Relaxed point defects in SrCaTi2O6 (Pmn21)

Each is one defect in a periodic cell, named by the atoms that it adds and removes. Nearby atoms may have rearranged, and its site needn't be the most stable one. Unless it was free, the lattice is the bulk crystal's, which may come from another functional.

Sr in place of one Ti atom (Ca8O48Sr9Ti15, charge -2), relaxed in r2SCAN:
80
Lattice="7.7172 5.4792 -5.4745 7.7172 -5.4792 -5.4745 -7.7172 5.4792 -5.4745" pbc="T T T"
O 7.718 3.997 -13.912
Ti 5.801 4.148 -13.671
Ti 9.637 4.113 -13.675
Sr 3.885 6.794 -13.659
O 3.852 4.159 -13.393
O 6.073 5.718 -12.647
O 5.929 2.877 -12.197
O 9.494 2.866 -12.197
O 3.829 1.281 -11.293
O 11.6 1.357 -11.249
O 3.825 7.125 -11.207
Ca 3.8 3.791 -11.019
Sr 7.704 4.209 -11.045
Ti 1.939 6.878 -10.952
Ti 1.91 1.347 -10.94
Ti 5.766 1.316 -10.934
Ti 9.63 1.359 -10.949
Ti 13.508 1.366 -10.939
Sr 0.013 4.19 -10.934
Sr 0.036 9.718 -10.928
O 0.066 1.416 -10.461
O 7.722 1.37 -10.542
O 0.028 6.679 -10.499
O 5.333 5.275 -10.214
O 5.542 -0.288 -9.818
O 9.878 -0.177 -9.757
O 13.284 -0.232 -9.823
O 2.177 -0.183 -9.743
O 2.287 5.306 -9.746
O 5.414 2.405 -9.551
O 2.248 2.65 -9.486
O 10.023 2.604 -9.523
O 2.066 8.105 -9.454
O -2.127 2.592 -9.421
O -2.115 8.043 -9.412
O 7.921 3.862 -8.678
O -0.005 4.032 -8.498
O 7.725 -1.419 -8.441
Ti 5.785 -1.369 -8.169
Ti 9.641 -1.32 -8.202
Sr 3.823 1.229 -8.186
Ti -1.935 4.128 -8.223
Ti 1.935 4.154 -8.221
Sr 5.712 4.246 -8.231
Sr 3.782 6.821 -8.218
Ca -0.055 7.017 -8.18
Ca -0.019 1.623 -8.142
Ca 7.698 1.561 -8.134
O 3.845 -1.361 -7.889
O -3.832 4.123 -7.808
O 3.581 4.217 -7.465
O 6.02 0.186 -7.064
O -1.637 5.653 -7.075
O 1.668 0.147 -7.021
O 9.416 0.164 -7.007
O 1.525 5.721 -7.028
O 6.363 5.983 -6.948
O 9.476 -2.619 -6.737
O 1.571 2.772 -6.742
O 9.384 2.825 -6.734
O -1.693 2.881 -6.717
O 5.91 -2.468 -6.619
O 6.201 2.739 -6.57
O 3.844 1.495 -5.731
Ti -1.935 1.393 -5.461
Ti 1.916 1.382 -5.504
Ti 5.827 1.375 -5.451
Ca -3.878 4.019 -5.488
Sr -0.013 4.226 -5.492
Ca 3.886 -1.589 -5.438
Ca 3.839 3.903 -5.244
O -0.008 1.243 -5.069
O 2.257 -0.167 -4.289
O 5.487 -0.236 -4.301
O 2.093 2.627 -3.993
O -2.049 2.512 -3.883
Ti 1.933 -1.358 -2.803
Sr 3.859 1.241 -2.78
Ca 0.122 1.652 -2.745
O 1.629 0.157 -1.546

Ca in place of one O atom (Ca9O47Sr8Ti16, charge +4), relaxed in r2SCAN:
80
Lattice="7.7172 5.4792 -5.4745 7.7172 -5.4792 -5.4745 -7.7172 5.4792 -5.4745" pbc="T T T"
O 7.715 4.053 -13.99
Ti 5.802 4.126 -13.747
Ti 9.59 4.097 -13.692
Sr 3.953 6.756 -13.624
O 3.898 4.088 -13.409
O 6.036 5.642 -12.502
O 9.398 2.752 -12.294
O 1.92 5.48 -12.28
O 1.881 8.25 -12.262
O 6.04 2.832 -12.249
Ti 5.81 1.263 -11.288
O 11.558 1.342 -11.254
O 3.955 1.616 -11.063
Ti 9.746 1.378 -10.999
Ca 3.68 4.144 -10.995
O 3.903 6.844 -11.047
Ti 1.918 1.38 -10.928
Sr 7.739 4.137 -10.92
Ti 1.936 6.856 -10.894
O 0.009 6.887 -10.726
O -0.012 1.396 -10.608
O 7.489 1.479 -10.383
O 13.276 -0.173 -9.812
O 5.459 -0.111 -9.75
O 5.579 5.115 -9.81
O 2.156 -0.104 -9.727
O 9.834 -0.04 -9.618
O 2.072 2.714 -9.554
O 2.05 5.446 -9.578
O 9.906 2.686 -9.539
O 2.122 8.19 -9.529
Ca 6.054 1.785 -8.617
O -0.026 3.947 -8.466
O 7.744 -1.337 -8.365
O 7.487 3.65 -8.418
Ti -1.896 4.088 -8.318
Sr 3.825 6.881 -8.257
Ca 0.065 6.995 -8.316
Ti 5.732 -1.351 -8.229
Ti 9.695 -1.42 -8.218
Ca 8.534 1.319 -8.226
Ca -0.033 1.49 -8.185
Ti 1.897 4.131 -8.19
Sr 3.42 1.247 -8.087
Ti 5.784 4.443 -8.094
O 3.867 4.118 -7.981
O -3.849 4.232 -7.861
O 3.818 -1.317 -7.847
O 6.016 0.279 -7.082
O -1.579 5.621 -7.133
O 6.143 5.846 -7.092
O 1.6 0.1 -6.954
O 1.608 5.541 -6.878
O 9.489 -2.725 -6.824
O 1.761 2.762 -6.785
O 5.901 -2.53 -6.659
O -1.795 2.828 -6.721
O 5.697 2.939 -6.68
O 3.806 1.265 -5.624
Ca 3.86 -1.42 -5.461
Sr 7.742 -1.26 -5.53
Ti -1.907 1.362 -5.521
Ti 5.75 1.406 -5.49
Sr 7.737 4.133 -5.531
Ti 5.827 -4.035 -5.436
Ti 1.859 1.331 -5.444
Ca -3.866 3.924 -5.411
Ca 3.806 3.975 -5.448
Sr 0.003 4.133 -5.428
O -0.025 1.353 -5.072
O 5.616 -0.211 -4.31
O 2.044 -0.138 -4.188
O 2.102 2.705 -4.074
O 5.528 -2.886 -3.98
O 5.627 2.59 -3.993
O -2.068 2.654 -3.954
Sr 3.816 1.35 -2.795
Ti 2.036 -1.335 -2.706
Ca 0.067 1.669 -2.704
O 1.637 0.096 -1.499

Ca in place of one O atom (Ca9O47Sr8Ti16, charge +5, atomic moments summing to 0.9 μB), loosely relaxed in r2SCAN:
80
Lattice="7.7172 5.4792 -5.4745 7.7172 -5.4792 -5.4745 -7.7172 5.4792 -5.4745" pbc="T T T"
O 7.716 4.056 -13.971
Ti 5.804 4.129 -13.737
Ti 9.595 4.1 -13.687
Sr 3.947 6.754 -13.625
O 3.898 4.089 -13.437
O 6.027 5.641 -12.491
O 6.024 2.833 -12.251
O 9.419 2.752 -12.29
O 1.925 5.474 -12.273
O 1.898 8.25 -12.258
Ti 5.817 1.25 -11.305
O 11.554 1.317 -11.235
O 3.958 1.594 -11.064
Ti 9.733 1.372 -10.992
Ca 3.684 4.127 -11.012
O 3.9 6.821 -11.026
Ti 1.925 1.382 -10.93
Sr 7.752 4.128 -10.939
Ti 1.947 6.856 -10.894
O 0.004 6.899 -10.764
O -0.013 1.417 -10.62
O 7.497 1.484 -10.397
O 13.3 -0.153 -9.795
O 5.477 -0.125 -9.771
O 5.596 5.117 -9.81
O 2.134 -0.1 -9.722
O 9.821 -0.039 -9.61
O 2.08 2.718 -9.559
O 2.037 5.446 -9.561
O 9.896 2.694 -9.533
O 2.11 8.19 -9.53
Ca 6.037 1.783 -8.659
O -0.025 3.909 -8.452
O 7.742 -1.341 -8.353
O 7.483 3.63 -8.38
Ti -1.907 4.067 -8.295
Ca 0.08 7.01 -8.321
Ti 9.687 -1.418 -8.211
Ti 5.738 -1.348 -8.229
Ca 8.519 1.315 -8.207
Ca -0.036 1.441 -8.205
Ti 1.858 4.118 -8.187
Sr 3.821 6.905 -8.238
Sr 3.418 1.237 -8.092
Ti 5.797 4.461 -8.098
O 3.891 4.097 -8.019
O 3.819 -1.315 -7.867
O -3.842 4.25 -7.864
O -1.555 5.624 -7.158
O 6.009 0.296 -7.1
O 6.144 5.852 -7.087
O 1.606 0.103 -6.948
O 1.612 5.533 -6.875
O 9.505 -2.728 -6.827
O 1.804 2.773 -6.78
O 5.883 -2.525 -6.663
O -1.821 2.834 -6.723
O 5.63 2.963 -6.731
O 3.822 1.272 -5.626
Ca 3.856 -1.45 -5.466
Sr 7.747 -1.281 -5.535
Ti -1.91 1.366 -5.514
Ti 5.749 1.356 -5.457
Sr 7.744 4.149 -5.51
Ti 5.826 -4.031 -5.435
Ti 1.854 1.335 -5.436
Ca -3.875 3.942 -5.392
Ca 3.79 4.031 -5.376
Sr 0 4.134 -5.419
O -0.023 1.361 -5.09
O 5.629 -0.204 -4.318
O 2.049 -0.126 -4.189
O 2.097 2.708 -4.076
O 5.512 -2.867 -3.989
O -2.064 2.648 -3.957
O 5.639 2.603 -4.02
Sr 3.817 1.366 -2.787
Ti 2.048 -1.335 -2.699
Ca 0.072 1.673 -2.701
O 1.634 0.091 -1.498

Ca in place of one Ti atom (Ca9O48Sr8Ti15, charge -2), loosely relaxed in r2SCAN:
80
Lattice="7.7172 5.4792 -5.4745 7.7172 -5.4792 -5.4745 -7.7172 5.4792 -5.4745" pbc="T T T"
O 7.721 4.008 -13.936
Ti 5.797 4.124 -13.68
Ti 9.649 4.103 -13.687
Sr 3.888 6.778 -13.691
O 3.854 4.163 -13.343
O 6.073 5.696 -12.584
O 5.963 2.87 -12.197
O 9.457 2.858 -12.202
O 3.832 1.34 -11.282
O 11.589 1.392 -11.242
O 3.831 7.052 -11.24
Ti 1.923 1.348 -10.956
Ti 9.639 1.357 -10.959
Ti 13.515 1.357 -10.956
Ca 3.828 3.84 -10.966
Sr 7.705 4.207 -11.006
Ti 1.939 6.86 -10.96
Sr 0.02 9.712 -10.952
Ti 5.772 1.337 -10.929
Sr 0.009 4.2 -10.933
Ti 5.784 6.838 -10.941
O 7.724 1.35 -10.54
O 0.038 1.385 -10.5
O 0.023 6.733 -10.505
O 5.365 5.315 -10.037
O 5.522 -0.248 -9.795
O 9.905 -0.184 -9.763
O 13.262 -0.213 -9.795
O 2.252 5.303 -9.762
O 2.19 -0.181 -9.75
O 5.456 2.46 -9.545
O 2.209 2.64 -9.485
O 9.976 2.608 -9.506
O 2.127 8.109 -9.459
O -2.132 8.061 -9.406
O 7.881 3.922 -8.613
O 7.721 -1.426 -8.461
O -0.007 4.031 -8.491
Ti 5.782 -1.363 -8.186
Ti 9.645 -1.339 -8.215
Sr 3.837 1.255 -8.194
Ca -0.019 1.606 -8.153
Ti -1.934 4.122 -8.213
Ti 1.945 4.136 -8.216
Ca 5.752 4.169 -8.218
Sr 3.843 6.754 -8.229
Ca -0.039 7.014 -8.168
Ca 7.694 1.577 -8.145
O 3.849 -1.334 -7.841
O -3.838 4.138 -7.804
O 3.66 4.205 -7.592
O -1.639 5.655 -7.059
O 1.654 0.16 -7.023
O 6.045 0.191 -7.046
O 9.389 0.179 -7.021
O 1.559 5.694 -7.021
O 6.232 5.898 -6.986
O 9.455 -2.612 -6.731
O 5.952 -2.51 -6.659
O 1.615 2.797 -6.74
O 9.402 2.842 -6.729
O -1.703 2.876 -6.727
O 6.114 2.779 -6.573
O 3.845 1.475 -5.726
Ti 1.918 1.364 -5.498
Ti 5.823 1.372 -5.463
Ca -3.857 3.961 -5.469
Sr -0.016 4.212 -5.493
Ca 3.895 -1.587 -5.424
Ca 3.858 3.9 -5.335
O -0.006 1.279 -5.065
O 2.246 -0.176 -4.298
O 5.496 -0.216 -4.292
O 5.578 -2.866 -3.97
O 2.111 2.625 -3.989
O -2.098 2.576 -3.936
Ti 1.926 -1.366 -2.788
Sr 3.854 1.239 -2.775
Ca 0.065 1.619 -2.716
O 1.63 0.176 -1.551

Ti in place of one O atom (Ca8O47Sr8Ti17, charge +4), loosely relaxed in r2SCAN:
80
Lattice="7.7172 5.4792 -5.4745 7.7172 -5.4792 -5.4745 -7.7172 5.4792 -5.4745" pbc="T T T"
O 7.718 4.182 -13.766
Ti 5.718 4.147 -13.721
Sr 3.844 6.757 -13.608
O 3.832 4.249 -13.426
Ca 7.717 2.115 -12.986
O 5.972 5.627 -12.391
O 1.928 2.754 -12.285
O 5.767 2.868 -12.158
O 9.667 2.868 -12.158
O 1.791 8.275 -12.21
O 3.897 1.072 -11.224
O 11.54 1.076 -11.223
O 3.799 6.67 -11.071
Ti 1.947 1.36 -10.972
Ti 13.484 1.36 -10.973
Ca 3.866 4.113 -11
Ti 1.908 6.814 -11
Sr 7.716 4.294 -10.903
Ti 5.795 6.825 -10.92
Sr 0.001 9.584 -10.857
Ti 5.721 1.457 -10.824
Ti 9.711 1.458 -10.823
O 7.718 1.508 -10.719
O 0.002 1.463 -10.642
O 0.002 6.834 -10.501
O 5.733 -0.151 -9.762
O 9.706 -0.149 -9.761
O 1.82 5.206 -9.784
O 2.068 -0.098 -9.672
O 13.37 -0.099 -9.674
O 5.648 5.34 -9.654
O 2.282 2.64 -9.555
O 5.476 2.622 -9.465
O 9.96 2.624 -9.466
O 2.1 8.172 -9.471
Ti 0.003 5.556 -8.9
O 7.718 3.889 -8.464
O 7.718 -1.646 -8.398
Ti 5.791 -1.386 -8.29
Ti 9.643 -1.386 -8.29
Ti 1.999 -1.332 -8.246
Ca -0.002 1.236 -8.209
Ca 7.716 1.46 -8.233
Ti -2.116 3.953 -8.213
Ti 2.118 3.951 -8.213
Ti 5.839 4.157 -8.153
Sr -3.816 6.838 -8.219
Sr 3.816 6.838 -8.219
Sr 3.874 1.276 -8.132
O 3.887 -1.231 -7.949
O -3.874 4.261 -7.815
O 3.877 4.264 -7.811
O -1.295 5.546 -7.377
O 1.3 5.548 -7.377
O 6.095 0.128 -7.027
O 9.339 0.13 -7.028
O 1.744 0.149 -6.916
O 6.141 5.551 -6.946
O 5.791 -2.726 -6.812
O -1.74 2.791 -6.813
O 1.742 2.792 -6.813
O 5.929 2.794 -6.737
Sr 7.717 -1.516 -5.794
O 3.92 1.188 -5.596
Ca 3.849 -1.367 -5.523
Ti 5.81 1.334 -5.526
Sr 0.001 4.178 -5.518
Ti 1.922 1.344 -5.445
Ca -3.913 4.076 -5.374
Ca 3.912 4.077 -5.372
O 0.001 1.395 -5.103
O 5.904 -0.275 -4.309
O 2.07 -0.138 -4.179
O 5.442 -2.841 -4.081
O -2.231 2.695 -4.102
O 2.232 2.697 -4.103
O 5.617 2.692 -3.997
Ti 1.877 -1.322 -2.678
Ca 0.001 1.426 -2.719
O 1.58 0.072 -1.473

Ti in place of one O atom (Ca8O47Sr8Ti17, charge +6), loosely relaxed in r2SCAN:
80
Lattice="7.7172 5.4792 -5.4745 7.7172 -5.4792 -5.4745 -7.7172 5.4792 -5.4745" pbc="T T T"
O 7.718 4.318 -13.906
Ti 5.761 4.126 -13.699
Sr 3.903 6.874 -13.642
O 3.795 3.902 -13.368
O 5.772 5.518 -12.392
O 6.102 2.783 -12.244
O 9.334 2.784 -12.243
O 1.933 8.42 -12.196
O 1.275 2.682 -11.642
O 3.9 1.699 -11.164
O 11.535 1.699 -11.164
O 3.892 6.997 -11.059
Ti 2.211 1.172 -10.978
Ti 13.224 1.17 -10.977
Ti 5.878 1.471 -10.955
Ti 9.556 1.471 -10.955
Ca 3.938 4.211 -11.025
Sr 7.717 4.163 -10.875
Ti 1.985 6.899 -10.911
O 0 7.02 -10.897
O 7.717 1.195 -10.583
Ti 0 2.695 -10.058
O 5.429 -0.203 -9.88
O 10.005 -0.203 -9.878
O 2.113 5.268 -9.876
O 2.342 -0.348 -9.829
O 13.093 -0.349 -9.829
O 5.577 5.336 -9.702
O 5.761 2.601 -9.461
O 9.673 2.602 -9.46
O -1.948 8.022 -9.408
O 1.948 8.023 -9.409
O -1.46 1.942 -9.276
O 1.459 1.943 -9.278
O 0 4.099 -8.861
O 7.717 -1.278 -8.401
Ti 5.716 -1.194 -8.402
Ti 9.718 -1.195 -8.401
O 7.717 4.072 -8.318
Sr 3.819 6.813 -8.277
Ca 0 7.044 -8.269
Ti 1.955 -1.353 -8.225
Sr 3.814 1.395 -8.167
Ca 7.718 1.632 -8.21
Ti 5.796 4.109 -8.207
Ti 9.638 4.11 -8.207
Ti -1.917 4.191 -8.158
Ti 1.917 4.192 -8.158
O -3.774 4.044 -8.119
O 3.773 4.043 -8.121
O 3.923 -1.576 -7.893
Ca 0 1.147 -7.625
O 5.827 0.248 -7.136
O 9.608 0.247 -7.135
O -1.673 5.609 -7.078
O 1.676 5.61 -7.077
O 5.941 5.668 -7.006
O 1.945 0.039 -6.917
O -1.729 2.87 -6.757
O 1.727 2.87 -6.758
O 5.781 2.941 -6.721
O 6.449 -2.803 -6.169
Sr 7.716 -0.7 -6.03
Ca 3.778 -1.269 -5.551
O 3.825 1.518 -5.585
Ca -3.809 3.876 -5.593
Ca 3.809 3.877 -5.594
Sr 7.717 4.051 -5.486
Ti -1.925 1.366 -5.351
Ti 1.925 1.367 -5.351
Ti 5.732 1.418 -5.437
Sr 0 4.143 -5.443
O 0 1.248 -5.294
O 5.603 -0.213 -4.403
O 2.139 -0.143 -4.226
O -1.921 2.58 -3.891
O 1.922 2.581 -3.891
Sr 3.897 1.334 -2.804
Ca 0 1.65 -2.609
O 1.771 0.19 -1.531

Ti in place of one O atom (Ca8O47Sr8Ti17, charge +5, atomic moments summing to 0.8 μB), loosely relaxed in r2SCAN:
80
Lattice="7.7172 5.4792 -5.4745 7.7172 -5.4792 -5.4745 -7.7172 5.4792 -5.4745" pbc="T T T"
Ti 5.723 4.129 -13.715
O 7.718 4.145 -13.745
Sr 3.856 6.746 -13.612
O 3.832 4.245 -13.44
Ca 7.718 2.074 -12.956
O 5.966 5.606 -12.371
O 1.932 2.736 -12.308
O 5.759 2.847 -12.163
O 9.675 2.846 -12.162
O 3.888 1.078 -11.2
O 11.55 1.081 -11.199
O 3.798 6.657 -11.067
Ti 1.94 1.374 -10.956
Ti 13.491 1.373 -10.957
Ca 3.869 4.115 -11.019
Ti 1.934 6.826 -11.017
Sr 7.716 4.292 -10.903
Ti 5.805 6.829 -10.923
Ti 5.71 1.475 -10.797
Ti 9.722 1.477 -10.796
Sr 0.001 9.583 -10.842
O 7.719 1.511 -10.711
O 0.002 1.49 -10.633
O 0.001 6.867 -10.447
O 5.736 -0.138 -9.758
O 9.703 -0.135 -9.756
O 1.77 5.157 -9.814
O 13.4 -0.09 -9.65
O 2.038 -0.089 -9.649
O 2.278 2.66 -9.553
O 5.66 5.364 -9.63
O 5.457 2.647 -9.458
O 9.979 2.649 -9.458
O 2.118 8.163 -9.475
Ti 0.002 5.581 -9
O 7.718 3.885 -8.466
O 7.718 -1.645 -8.414
Ti 5.79 -1.382 -8.302
Ti 9.645 -1.381 -8.302
Ti 1.995 -1.35 -8.24
Ca -0.001 1.172 -8.204
Ca 7.716 1.451 -8.237
Ti -2.18 3.975 -8.196
Ti 2.183 3.974 -8.195
Sr -3.849 6.87 -8.202
Sr 3.85 6.869 -8.202
Sr 3.861 1.265 -8.137
Ti 5.863 4.171 -8.147
O 3.887 -1.236 -7.964
O -3.89 4.276 -7.78
O 3.892 4.276 -7.776
O -1.276 5.507 -7.426
O 1.279 5.507 -7.426
O 6.098 0.126 -7.025
O 9.336 0.127 -7.025
O 1.751 0.126 -6.896
O -1.71 2.786 -6.855
O 1.708 2.785 -6.856
O 6.148 5.538 -6.923
O 5.788 -2.745 -6.834
O 5.943 2.78 -6.739
O 9.495 2.783 -6.737
Sr 7.717 -1.533 -5.871
O 3.92 1.176 -5.594
Ca 3.846 -1.363 -5.543
Ti 5.785 1.346 -5.543
Sr 0.001 4.183 -5.522
Ti 1.912 1.349 -5.448
Ca -3.932 4.1 -5.34
Ca 3.932 4.102 -5.337
O 0 1.405 -5.116
O 5.95 -0.323 -4.34
O 2.058 -0.113 -4.156
O 5.444 -2.82 -4.078
O -2.231 2.716 -4.133
O 2.232 2.717 -4.134
O 5.599 2.683 -4.002
Ti 1.855 -1.307 -2.672
Ca 0.001 1.42 -2.72
O 1.571 0.06 -1.449

Ti in place of one Sr atom (Ca8O48Sr7Ti17, charge +2), loosely relaxed in r2SCAN:
80
Lattice="7.7172 5.4792 -5.4745 7.7172 -5.4792 -5.4745 -7.7172 5.4792 -5.4745" pbc="T T T"
O 7.718 4.145 -13.88
Ti 5.777 4.175 -13.731
O 3.895 4.07 -13.359
O 5.982 5.733 -12.49
O 6.05 2.791 -12.19
O 9.389 2.793 -12.187
O 1.805 2.874 -12.108
O 3.904 7.06 -11.184
O 3.911 1.438 -11.146
O 11.526 1.438 -11.146
Ca 3.865 4.017 -11.056
Ti 1.911 1.393 -10.987
Sr 7.717 4.235 -10.985
Ti 1.93 6.902 -11.021
Ti 5.796 1.38 -10.935
Ti 9.638 1.379 -10.934
O 7.719 0.707 -10.671
O 0.001 1.301 -10.651
O 0 6.767 -10.652
O 2.185 -0.193 -9.762
O 13.252 -0.193 -9.762
O 5.471 5.247 -9.77
O 2.241 5.267 -9.777
O 5.442 -0.232 -9.742
O 9.995 -0.232 -9.741
O 5.871 2.522 -9.458
O 9.564 2.521 -9.458
O -2.021 8.097 -9.464
O 2.021 8.097 -9.464
O -2.036 2.534 -9.358
O 2.038 2.535 -9.359
Ti -2.031 4.104 -8.354
O 0.001 4.119 -8.397
Ti 2.031 4.105 -8.354
O 7.718 4.229 -8.427
Ti 5.806 -1.357 -8.311
O 7.717 -1.406 -8.342
Ti 9.626 -1.358 -8.311
Ti 1.939 -1.304 -8.257
Ti 5.82 4.189 -8.254
Ca 0 7.167 -8.302
Sr 3.914 1.27 -8.242
Sr 11.521 1.271 -8.241
Ca -0.001 1.537 -8.198
Ca 7.715 1.451 -8.18
Sr -3.822 6.818 -8.233
Sr 3.818 6.819 -8.232
O 3.824 -1.409 -7.885
O -3.834 4.037 -7.845
O 3.836 4.038 -7.844
O -1.546 5.593 -7.064
O 1.548 5.593 -7.063
O 5.95 0.166 -7.011
O 9.484 0.166 -7.011
O 1.735 0.254 -7.016
O 5.947 5.654 -7.023
O 6.011 2.853 -6.754
O 9.426 2.854 -6.753
O 5.914 -2.606 -6.634
O -1.417 3.068 -6.519
O 1.419 3.068 -6.519
Ti 0 4.581 -6.385
O 3.814 1.581 -5.71
Ca 3.851 -1.462 -5.581
Ti 5.802 -4.086 -5.514
Sr 7.717 -1.24 -5.544
Ti 5.786 1.423 -5.547
Ti -1.863 1.455 -5.473
Ti 1.862 1.454 -5.473
Ca -3.886 3.999 -5.459
Ca 3.886 3.999 -5.459
Sr 7.717 4.198 -5.474
O 0 1.177 -5.041
O 2.247 -0.233 -4.296
O 5.477 -0.212 -4.302
O -2.052 2.52 -3.861
O 2.052 2.521 -3.862
Ti 1.896 -1.289 -2.779
Ca 0 1.564 -2.73
O 1.771 0.175 -1.548

Ti in place of one Ca atom (Ca7O48Sr8Ti17, charge +2), loosely relaxed in r2SCAN:
80
Lattice="7.7172 5.4792 -5.4745 7.7172 -5.4792 -5.4745 -7.7172 5.4792 -5.4745" pbc="T T T"
O 7.718 3.836 -13.999
Ti 5.818 4.159 -13.712
O 3.874 4.158 -13.299
O 6.33 5.73 -12.683
O 5.951 2.831 -12.245
O 9.483 2.833 -12.243
O 3.902 6.807 -11.252
O 3.849 1.31 -11.237
O 11.583 1.309 -11.237
Sr 7.715 4.181 -10.969
Ti 2.009 1.391 -10.873
Ti 5.802 1.407 -10.917
Ti 9.623 1.41 -10.917
Ti 13.418 1.391 -10.873
Ca 3.858 4.018 -10.905
Ti 1.921 6.894 -10.935
Sr -0.001 9.66 -10.943
O 7.716 1.364 -10.594
O 0.001 6.848 -10.593
O 2.225 -0.192 -9.767
O 13.208 -0.192 -9.769
O 0 1.353 -9.817
O 5.551 5.313 -9.756
O 5.56 -0.136 -9.708
O 9.872 -0.134 -9.707
O 2.138 5.35 -9.707
O 2.319 2.709 -9.592
O 2.204 8.134 -9.55
O 5.548 2.65 -9.532
O 9.882 2.651 -9.53
O 7.719 -1.476 -8.476
O 0.001 3.769 -8.542
O 7.716 3.983 -8.489
Ti 1.888 -1.321 -8.241
Ti 5.792 -1.31 -8.177
Ti 9.632 -1.31 -8.18
Sr 3.872 1.327 -8.207
Sr 11.555 1.327 -8.208
Ca 7.717 1.531 -8.158
Ti -1.961 4.167 -8.236
Ti 1.952 4.169 -8.236
Ti 5.806 4.16 -8.175
Sr 3.861 6.836 -8.212
Ca -0.005 7.003 -8.152
Ti 0 1.717 -7.957
O 3.847 -1.323 -7.826
O -3.84 4.136 -7.791
O 3.841 4.135 -7.795
O 1.392 0.25 -7.206
O 6.069 0.107 -6.986
O 9.367 0.108 -6.985
O -1.613 5.558 -7.001
O 1.612 5.56 -7.002
O 6.135 5.598 -6.97
O -1.505 2.672 -6.924
O 1.509 2.672 -6.923
O 6.047 -2.73 -6.778
O 9.387 -2.73 -6.775
O 5.982 2.792 -6.793
O 9.451 2.792 -6.793
O 3.82 1.323 -5.776
Sr 7.714 -1.289 -5.486
Ti 5.784 1.414 -5.463
Sr -0.001 4.191 -5.465
Ca 3.857 -1.461 -5.431
Ti -1.922 1.373 -5.434
Ti 1.913 1.373 -5.431
Ca -3.861 4.042 -5.394
Ca 3.853 4.046 -5.397
O 0.002 1.301 -5.06
O 2.168 -0.166 -4.28
O 5.581 -0.128 -4.23
O 5.397 -2.771 -4.116
O -2.155 2.674 -4.129
O 2.16 2.677 -4.13
O 5.516 2.657 -4.076
Ti 1.903 -1.317 -2.699
Sr 3.85 1.358 -2.737
Ca -0.005 1.552 -2.694
O 1.576 0.121 -1.495
